Relaxed structures: amorphous Ta54Ti36Hf10 oxide

A learned potential made each cell by melting and quenching, and DFT then relaxed it at 0 K.

A cell of the glass, with its volume free (Hf3O68Ta16Ti11), relaxed in r2SCAN+rVV10:
98
Lattice="10.8863 0 0 0 10.8863 0 0 0 10.8863" pbc="T T T"
O 3.817 1.802 0.135
Ta 9.468 7.752 0.162
Ta 1.19 10.065 0.354
O 6.062 8.119 0.523
O 6.327 0.556 0.615
O 10.473 5.705 0.699
O 1.428 1.037 0.828
O 8.088 6.476 1.002
Ti 1.364 5.4 1.385
Ta 2.644 2.232 1.705
O 1.334 3.591 1.69
O 5.429 5.942 1.767
O 6.322 2.868 1.853
O 3.853 3.744 2.045
O 9.688 8.269 1.95
O 9.275 3.281 2.086
O 1.178 9.563 2.148
Ta 8.955 5.149 2.252
O 3.9 8.589 2.274
Ta 5.692 8.31 2.356
O 9.778 0.434 2.549
O 4.156 0.743 2.458
Ta 6.052 1.099 2.489
O 1.893 6.644 2.528
O 6.36 10.011 2.795
Ta 5.445 4.339 2.872
O 7.361 4.893 3.149
Ti 9.283 1.926 3.327
Ti 2.425 8.199 3.44
Hf 10.262 9.495 3.381
O 2.1 1.648 3.487
O 10.031 5.727 3.621
O 7.513 1.456 3.923
O 6.38 7.445 3.912
O 5.155 2.325 3.986
O 2.249 4.202 4.349
O 0.725 8.293 4.297
Ti 3.546 0.549 4.371
O 2.864 9.893 4.371
O 8.988 8.231 4.493
O 10.439 2.582 4.584
O 4.849 4.958 4.629
O 3.372 7.298 4.675
Ta 1.381 2.755 5.069
O 10.257 10.622 5.174
Ti 2.933 5.689 5.35
Ti 7.472 7.594 5.34
Hf 10.528 6.933 5.366
O 5.123 0.27 5.532
Ta 6.295 2.152 5.586
O 7.048 3.825 5.608
O 2.643 1.385 5.827
O 1.282 6.02 5.906
O 7.087 9.139 6.247
O 8.808 6.417 6.354
Ti 5.612 4.869 6.468
O 6.442 6.477 6.568
O 4.867 2.902 6.673
O 1.518 3.288 6.847
O 10.583 8.34 6.833
O 7.089 1.062 6.923
Ta 10.535 10.184 6.926
O 3.819 5.509 7.015
Ta 5.964 10.321 7.087
O 4.545 9.047 7.349
O 1.56 10.095 7.456
O 10.513 1.238 7.577
Hf 3.07 2.269 7.702
Ti 7.998 5.985 7.998
O 6.683 4.525 8.068
O 8.941 10.092 8.053
O 4.166 0.471 8.345
Ta 2.991 9.371 8.373
O 9.045 4.407 8.538
O 1.035 5.419 8.503
O 2.649 7.593 8.554
O 3.35 3.796 8.921
Ta 2.946 5.611 8.96
O 6.447 10.476 9.045
O 1.796 1.505 9.06
O 7.036 6.975 9.198
O 5.954 2.399 9.322
Ti 7.564 3.393 9.338
O 9.49 6.697 9.319
Ta 10.869 1.677 9.353
O 8.615 1.715 9.607
Ti 10.548 5.121 9.55
Ti 8.278 10.704 9.553
O 4.628 6.016 9.868
Ta 5.147 0.971 10.053
O 10.806 3.387 10.125
O 10.538 10.881 10.234
O 2.83 9.839 10.267
O 8.449 9.246 10.639
O 7.175 4.483 10.683
O 0.346 8.421 10.658
O 2.23 5.664 10.769
Ta 6.228 6.282 10.781

A cell of the glass, with its volume free (Hf3O68Ta16Ti11), relaxed in r2SCAN+rVV10:
98
Lattice="10.8281 0 0 0 10.8281 0 0 0 10.8281" pbc="T T T"
O 3.622 4.454 0.032
Ti 0.903 4.699 0.112
O 10.684 0.286 0.328
Ti 5.222 3.668 0.272
Ta 5.083 0.153 0.388
O 4.506 1.91 0.448
Ta 5.953 7.305 0.371
O 5.928 5.456 0.549
O 7.838 7.232 0.535
O 8.392 4.421 0.563
O 6.232 9.304 0.577
O 1.379 8.898 0.809
O 8.848 9.625 0.885
O 10.465 5.685 1.161
O 4.12 7.308 1.213
O 3.738 10.084 1.236
Ti 3.175 5.39 1.603
O 6.488 0.542 1.746
O 1.92 1.428 1.685
O 1.677 4.377 1.765
O 6.341 3.197 1.922
Ta 2.79 8.528 2.025
Hf 10.708 10.088 2.095
Ta 7.327 9.777 2.243
Ta 8 4.095 2.354
O 6.529 7.881 2.523
O 1.952 6.855 2.568
O 4.261 4.496 2.659
O 10.299 8.191 2.715
Ti 0.002 6.554 2.887
O 8.972 2.671 3
O 8.866 5.705 3.193
O 1.797 9.779 3.228
O 8.906 10.522 3.175
O 0.093 0.907 3.362
O 3.833 1.906 3.484
Ta 1.936 1.752 3.584
Ta 5.291 3.118 3.722
O 3.974 8.678 3.744
O 6.888 4.512 3.966
O 6.625 9.84 4.089
Ti 9.275 1.293 4.195
Ti 5.82 7.973 4.191
O 6.484 1.754 4.407
O 1.434 3.303 4.427
O 5.107 6.397 4.553
O 0.115 6.357 4.679
Ta 2.855 9.723 5.003
Ta 8.13 5.702 5.077
O 1.989 0.601 5.166
O 4.523 10.721 5.214
O 4.716 3.84 5.331
O 7.297 7.577 5.356
O 10.241 2.036 5.543
O 1.815 8.336 5.64
O 9.126 4.298 5.661
Ta 6.251 0.309 5.761
O 8.32 0.556 5.908
O 2.779 5.818 6.02
Ti 1.175 6.633 6.172
Ti 0.834 3.249 6.274
Ta 4.617 5.554 6.286
O 6.731 5.334 6.56
O 9.011 6.557 6.728
O 0.513 4.936 6.856
O 5.827 1.648 7.075
O 2.214 2.422 7.084
O 4.949 7.399 7.056
O 6.193 9.593 7.05
O 3.198 9.969 7.138
O 0.237 0.456 7.36
Ta 9.357 1.424 7.384
Hf 7.267 7.419 7.523
Ti 1.998 0.675 7.6
O 8.08 3.022 7.693
Hf 9.386 4.721 7.717
O 10.492 2.912 7.829
Ti 6.165 3.296 7.841
O 4.731 4.489 7.857
O 1.003 7.206 7.956
Ta 4.576 9.029 8.215
O 8.374 8.694 8.629
O 8.008 5.879 8.915
O 8.896 0.461 8.952
O 0.388 9.553 9.145
O 5.833 7.711 9.328
O 3.147 8.429 9.339
O 2.324 0.744 9.363
O 5.057 10.473 9.367
O 10.393 5.063 9.486
O 6.152 3.141 9.612
Ta 1.317 7.891 9.633
Ta 9.467 9.637 9.822
O 10.189 7.676 10.294
O 0.811 2.95 10.389
Ta 9.071 6.074 10.55
O 1.838 6.255 10.563
Ti 1.332 1.332 10.805

A cell of the glass, with its volume free (Hf3O68Ta16Ti11), relaxed in r2SCAN+rVV10:
98
Lattice="10.636 0 0 0 10.636 0 0 0 10.636" pbc="T T T"
Ta 3.018 2.204 0.071
Ta 7.473 8.839 0.106
O 7.221 0.035 0.163
O 9.003 3.334 0.249
O 8.752 7.337 0.313
O 4.006 0.746 0.589
Ti 7.74 1.746 0.605
O 1.24 3.28 0.635
O 2.232 5.824 0.709
Ta 8.424 5.304 0.767
O 3.356 8.68 0.774
O 9.789 0.938 0.926
O 3.836 3.608 1.138
O 10.283 5.325 1.269
O 1.683 0.89 1.491
Ti 4.121 5.332 1.499
O 7.124 4.409 1.733
O 6.65 8.654 1.85
Ta 3.067 10.17 1.876
Ta 1.174 5.037 2.246
O 7.306 1.822 2.264
O 9.689 9.117 2.415
Ti 0.19 0.089 2.539
O 8.268 6.327 2.637
O 1.599 9.448 2.795
O 5.269 5.599 2.895
O 2.883 5.684 3.028
O 4.549 10.364 3.008
O 9.437 1.005 3.501
O 0.813 3.688 3.538
O 0.235 6.222 3.514
Ta 6.111 9.361 3.514
Ti 7.042 5.031 3.577
Ta 9.376 7.691 3.581
O 3.232 2.223 3.837
Ta 7.945 1.832 4.121
O 8.558 3.865 4.106
O 1.007 0.805 4.188
O 6.142 3.069 4.212
O 5.068 8.096 4.305
O 6.864 0.28 4.372
O 7.77 8.487 4.355
Ti 1.545 2.317 4.725
Hf 4.266 6.245 4.704
O 10.596 8.502 4.946
Hf 10.133 4.834 5.003
O 6.361 5.932 5.001
Ta 4.617 2.446 5.076
O 8.924 6.478 5.203
O 2.653 7.414 5.224
O 3.75 4.262 5.339
O 4.783 0.591 5.772
O 8.369 1.905 6.039
O 0.29 3.192 5.966
Ta 1.247 8.084 6.178
Hf 7.648 7.705 6.344
O 2.613 2.004 6.42
O 0.697 6.076 6.358
O 2.086 9.795 6.429
O 5.163 2.973 6.885
O 4.292 6.127 6.923
O 8.334 9.588 6.852
O 9.371 4.592 7.006
O 5.827 8.63 6.959
O 0.119 0.838 7.169
Ti 3.904 4.357 7.292
Ti 9.362 2.55 7.365
Ta 5.206 10.355 7.356
O 6.723 6.252 7.503
Ta 1.995 0.681 7.564
O 8.928 7.134 7.862
O 0.233 8.842 7.909
Ta 0.513 5.066 8.023
Ti 9.516 10.185 7.984
O 2.26 4.414 8.065
O 6.29 0.926 8.229
O 7.654 3.445 8.212
Ti 8.093 5.339 8.329
O 3.625 10.496 8.335
Ti 5.959 2.748 8.727
O 0.036 3.288 8.69
Ta 5.207 6.637 8.742
O 3.572 7.699 8.731
O 5.067 4.683 8.766
O 1.177 6.67 8.854
O 9.189 1.318 8.951
O 3.897 2.519 9.127
Ti 10.092 7.623 9.445
O 1.53 1.283 9.476
O 9.727 5.553 9.452
O 6.234 8.178 9.548
O 9.041 9.287 9.579
O 7.179 5.582 9.929
Ta 2.484 7.402 10.278
Ta 10.537 2.208 10.362
O 6.331 2.574 10.437
O 4.523 6.376 10.631
O 0.833 8.291 10.594

A cell of the glass, with its volume free (Hf3O68Ta16Ti11), relaxed in r2SCAN+rVV10:
98
Lattice="10.7751 0 0 0 10.7751 0 0 0 10.7751" pbc="T T T"
O 2.477 1.03 0.017
Ti 5.162 7.747 0.219
O 6.518 9.275 0.685
Ta 10.749 9.297 0.732
O 3.202 3.239 0.822
Ta 3.487 5.283 0.877
O 5.344 1.128 0.992
O 0.331 3.041 1.02
O 3.645 7.273 1.096
O 9.092 8.325 1.105
Ti 9.236 4.054 1.278
O 0.012 0.155 1.549
Ta 3.526 1.329 1.514
O 6.302 7.016 1.5
O 7.599 4.596 1.726
O 0.657 7.988 2.01
O 4.847 4.858 2.115
O 1.998 5.333 2.062
O 10.091 5.448 2.082
Ta 7.525 8.514 2.184
O 3.423 10.287 2.18
O 8.966 2.344 2.341
Ta 0.169 1.89 2.525
O 2.041 1.612 2.894
Ta 6.431 5.444 2.922
Ta 0.716 6.397 2.922
O 8.319 10.163 2.859
Ti 8.229 1.05 3.516
O 4.095 2.596 3.451
O 7.611 7.02 3.503
O 6.108 9.035 3.488
O 6.43 1.072 3.797
Ti 3.169 9.57 3.835
O 0.476 3.174 3.952
O 6.493 3.844 4.012
O 2.238 7.318 4.004
O 10.169 0.75 4.067
O 5.218 6.329 4.308
Ta 2.4 2.888 4.547
O 1.492 9.75 4.528
O 10.55 6.769 4.604
O 3.815 0.234 4.732
O 2.513 4.751 4.723
Ta 5.513 2.394 4.77
Ti 6.178 7.898 4.861
O 8.705 4.993 5.128
O 4.217 8.541 5.126
O 8.452 1.963 5.254
Ti 0.999 8.205 5.34
Hf 3.467 6.425 5.5
O 1.477 1.713 5.819
Ta 10.369 1.463 5.893
O 3.855 2.874 5.935
O 7.662 7.345 6.025
Ti 8.137 3.641 6.174
O 6.324 9.341 6.241
Ti 4.699 10.233 6.191
Ta 9.347 6.407 6.316
O 5.513 1.134 6.438
O 6.313 3.374 6.413
O 10.247 8.36 6.41
O 2.151 7.621 6.535
O 10.049 3.108 6.741
O 5.195 6.764 6.844
O 0.245 5.788 7.033
O 9.766 0.262 7.218
O 3.07 5.427 7.363
O 8.559 4.936 7.589
O 3.816 10.108 7.706
Ta 4.752 2.538 7.768
Hf 7.122 8.336 7.828
O 1.3 9.634 8.109
O 8.898 7.517 8.196
O 8.213 2.318 8.292
Ti 10.56 8.589 8.311
Ti 1.451 5.814 8.392
O 3.03 2.509 8.511
O 5.243 4.213 8.49
Ta 4.611 6.003 8.489
Ti 9.552 3.691 8.669
O 7.366 10.122 8.757
O 0.574 4.193 8.926
O 3.231 7.431 9.001
Ta 9.019 0.781 9.051
O 5.47 1.364 9.076
O 5.919 7.51 9.147
O 0.577 7.241 9.215
Ta 2.838 9.244 9.18
O 10.521 1.859 9.445
O 9.958 9.767 9.732
O 2.563 4.983 9.927
Hf 1.791 2.905 10.051
O 4.525 9.611 10.164
O 9.013 4.223 10.295
Ta 6.178 0.135 10.351
O 4.972 5.836 10.439
O 7.926 0.886 10.661
O 1.692 9.244 10.715

A cell of the glass, with its volume free (Hf3O71Ta18Ti10), relaxed in r2SCAN+rVV10:
102
Lattice="11.095 0 0 0 11.095 0 0 0 11.095" pbc="T T T"
O 2.194 4.499 0.172
O 11.002 7.557 0.319
Ta 5.041 2.427 0.469
O 0.905 2.248 0.601
O 3.528 9.826 0.737
O 5.024 4.424 0.84
O 6.096 9.121 0.772
Ta 10.132 6.028 0.919
Ta 4.062 8.042 1.198
Ti 10.941 0.828 1.374
O 3.377 2.334 1.367
O 6.329 1.978 1.804
O 9.133 0.634 1.935
O 2.463 7.462 1.907
O 8.21 8.395 1.887
O 5.515 6.978 1.98
Hf 1.764 3.436 2.053
O 0.431 5.173 2.079
O 0.698 10.613 2.236
O 9.015 5.964 2.486
O 2.892 5.031 2.727
Hf 4.989 5.197 2.828
Ta 6.386 9.061 2.752
Ta 7.797 1.401 2.942
O 0.096 2.138 2.902
O 8.482 3.218 2.929
Ti 1.51 6.375 3.126
O 11.008 7.593 3.05
O 4.537 8.92 3.158
O 6.785 10.816 3.181
Ta 9.009 7.785 3.598
O 6.793 5.223 3.714
Hf 0.527 9.458 3.841
O 2.208 2.698 3.956
O 4.768 3.453 3.961
O 9.639 9.492 4.025
Ta 8.48 4.717 4.105
O 7.197 8.138 4.204
O 2.086 8.187 4.316
O 4.441 6.412 4.384
Ti 0.542 2.02 4.615
O 1.001 0.178 4.808
O 8.233 1.415 4.835
O 1.215 5.57 4.757
O 10.392 3.661 4.858
O 9.262 6.418 4.98
Ta 3.784 7.981 5.063
Ta 3.62 3.013 5.304
O 4.053 1.254 5.593
O 4.468 9.66 5.627
O 7.933 3.952 5.756
O 0.064 9.104 6.078
O 10.502 1.333 6.193
Ta 0.356 4.635 6.176
O 1.699 3.267 6.254
Ta 8.704 2.369 6.457
O 4.303 4.369 6.515
O 3.188 7.211 6.682
Ta 0.391 10.791 6.749
O 5.706 7.449 6.921
O 8.414 8.843 6.917
Ta 4.162 10.926 6.994
O 0.091 6.222 7.094
Ti 9.826 7.527 7.207
O 2.191 10.881 7.18
O 7.067 2.007 7.337
O 9.981 3.775 7.356
Ta 4.435 5.955 7.512
O 6.072 10.531 7.516
Ti 6.78 8.763 7.606
O 8.485 6.416 7.814
O 4.469 1.411 8.054
O 9.252 1.724 8.378
O 10.55 10.65 8.411
O 4.005 9.787 8.65
O 10.507 8.058 8.744
O 3.133 5.566 8.782
Ta 6.174 1.302 8.882
O 5.76 5.558 8.89
O 0.742 3.313 9.088
Ti 7.539 5.975 9.244
Ta 9.908 3.374 9.363
O 8.276 4.319 9.376
O 6.936 8.064 9.36
O 7.475 0.098 9.656
Ta 9.352 0.303 9.764
O 2.179 0.965 9.805
O 3.84 3.22 9.956
O 1.697 9.306 9.962
O 6.395 2.678 10.089
Ta 3.204 10.546 10.133
Ti 2.015 2.749 10.222
Ti 11.076 8.954 10.209
O 4.839 0.713 10.54
Ti 3.728 5.085 10.493
O 9.046 9.464 10.49
O 9.603 1.959 10.727
O 10.319 4.654 10.832
O 4.061 6.933 10.811
O 8.375 6.614 10.94
O 10.883 10.854 10.932
Ti 7.676 8.423 11.053

A cell of the glass, with its volume free (Hf3O68Ta16Ti11), relaxed in r2SCAN+rVV10:
98
Lattice="10.6891 0 0 0 10.6891 0 0 0 10.6891" pbc="T T T"
O 3.837 6.258 0.009
O 2.376 9.084 0.16
O 2.507 1.032 0.419
O 2.768 3.776 0.353
Hf 6.636 1.676 0.48
O 5.188 3.163 0.51
O 10.514 10.128 0.515
O 10.658 6.037 0.569
O 8.12 6.08 0.565
O 8.036 9.187 0.609
O 8.036 3.332 0.657
Hf 0.674 8.039 0.695
O 10.413 2.974 0.866
Ta 0.63 1.298 1.005
Ti 7.078 7.424 1.083
Ta 9.301 4.725 1.261
Ti 3.39 10.155 1.4
Ta 3.616 2.488 1.482
O 4.731 0.856 1.559
Ta 3.973 6.914 1.73
O 4.487 8.763 1.774
O 5.804 6.519 2.008
O 7.6 0.693 2.122
O 2.025 7.472 2.144
Ta 9.008 9.821 2.128
O 1.74 2.043 2.449
O 10.369 8.477 2.453
O 10.293 0.689 2.612
O 2.086 10.166 2.672
O 7.776 8.255 2.804
O 9.003 5.029 2.996
O 3.531 5.697 3.122
O 4.01 3.094 3.219
O 7.92 2.925 3.818
Ti 1.353 8.257 3.776
Ti 7.6 1.207 3.986
Ta 1.164 0.895 4.062
O 6.025 4.753 4.098
O 8.591 10.047 4.076
O 5.906 0.976 4.423
O 0.341 2.602 4.47
Ta 4.153 4.574 4.486
O 0.57 6.817 4.566
Ti 7.676 4.541 4.679
O 2.958 8.292 4.655
O 5.753 8.292 4.656
O 0.452 9.764 4.654
O 2.844 0.991 4.771
Ta 7.574 8.324 4.758
O 8.025 6.472 5.096
O 2.512 4.426 5.544
O 8.795 1.31 5.557
O 9.561 4.536 5.68
O 4.542 6.067 5.746
Hf 4.545 1.075 5.817
Ti 9.994 6.408 5.759
O 9.45 8.25 5.871
Ti 10.053 2.813 5.959
Ta 4.305 7.889 5.96
Ta 9.512 10.188 6.049
O 0.429 0.832 6.088
O 4.559 3.161 6.094
O 7.552 9.748 6.204
O 7.139 3.864 6.401
O 4.567 9.895 6.568
O 0.95 3.116 7.219
Ta 2.835 3.584 7.21
O 5.905 1.22 7.377
O 2.772 1.547 7.436
O 0.169 6.273 7.361
O 2.993 7.659 7.353
O 5.818 7.892 7.418
O 9.601 2.174 7.822
Ti 6.131 3.267 7.766
Ta 0.935 1.138 7.908
O 9.896 10.318 7.935
Ta 5.856 10.1 8.204
O 8.408 6.514 8.329
O 1.685 10.072 8.274
O 2.711 4.933 8.529
O 4.333 3.11 8.589
Ti 6.593 6.723 8.617
O 5.76 5.095 8.681
O 7.561 9.38 8.714
Ta 2.619 8.62 8.903
O 7.302 2.768 9.081
Ta 10.151 6.325 9.105
O 4.358 9.323 9.147
O 9.755 4.474 9.477
O 1.322 7.267 9.494
Ta 9.192 2.636 9.621
Ti 8.989 9.791 9.648
O 0.39 1.605 9.699
O 5.975 0.448 9.805
Ti 3.967 4.504 9.827
O 9.782 8.109 9.86
O 6.226 7.54 10.166
O 8.589 0.91 10.333
